Relaxed structures from a DFT study of a free-standing 0.98 nm diameter [110] nanowire of RhAl (Pm-3m); 24 atoms per repeat

They can include metastable forms, forms that only their symmetry keeps from distorting, and reference structures, such as a clean host or a free molecule. Many lattices were held, and may come from another functional.

A wire (12 Al and 12 Rh atoms), relaxed in PBEsol:
24
Lattice="4.2107 0 0 0 20.2 0 0 -10.1 17.4937" pbc="T F F"
Al 2.105 3.924 4.482
Al 0 6.176 4.482
Rh 0 4.024 5.738
Rh 2.105 6.076 5.738
Rh 2.105 2.022 5.93
Rh 0 8.078 5.93
Al 0 1.88 7.233
Al 2.105 8.22 7.233
Al 2.105 4.024 7.265
Al 0 6.076 7.265
Rh 2.105 2.005 8.747
Rh 0 4.02 8.747
Rh 2.105 6.08 8.747
Rh 0 8.095 8.747
Al 2.105 4.024 10.229
Al 0 6.076 10.229
Al 0 1.88 10.261
Al 2.105 8.22 10.261
Rh 2.105 2.022 11.564
Rh 0 8.078 11.564
Rh 0 4.024 11.756
Rh 2.105 6.076 11.756
Al 2.105 3.924 13.012
Al 0 6.176 13.012

A wire (12 Al and 12 Rh atoms), relaxed in r2SCAN:
24
Lattice="4.2107 0 0 0 20.2 0 0 -10.1 17.4937" pbc="T F F"
Al 2.105 3.931 4.479
Al 0 6.17 4.479
Rh 0 4.028 5.737
Rh 2.105 6.072 5.737
Rh 2.105 2.007 5.902
Rh 0 8.093 5.902
Al 0 1.894 7.231
Al 2.105 8.206 7.231
Al 2.105 4.007 7.265
Al 0 6.093 7.265
Rh 2.105 1.981 8.747
Rh 0 4.02 8.747
Rh 2.105 6.08 8.747
Rh 0 8.119 8.747
Al 2.105 4.007 10.229
Al 0 6.093 10.228
Al 0 1.894 10.263
Al 2.105 8.206 10.263
Rh 2.105 2.007 11.592
Rh 0 8.093 11.591
Rh 0 4.027 11.757
Rh 2.105 6.072 11.757
Al 2.105 3.93 13.015
Al 0 6.169 13.015
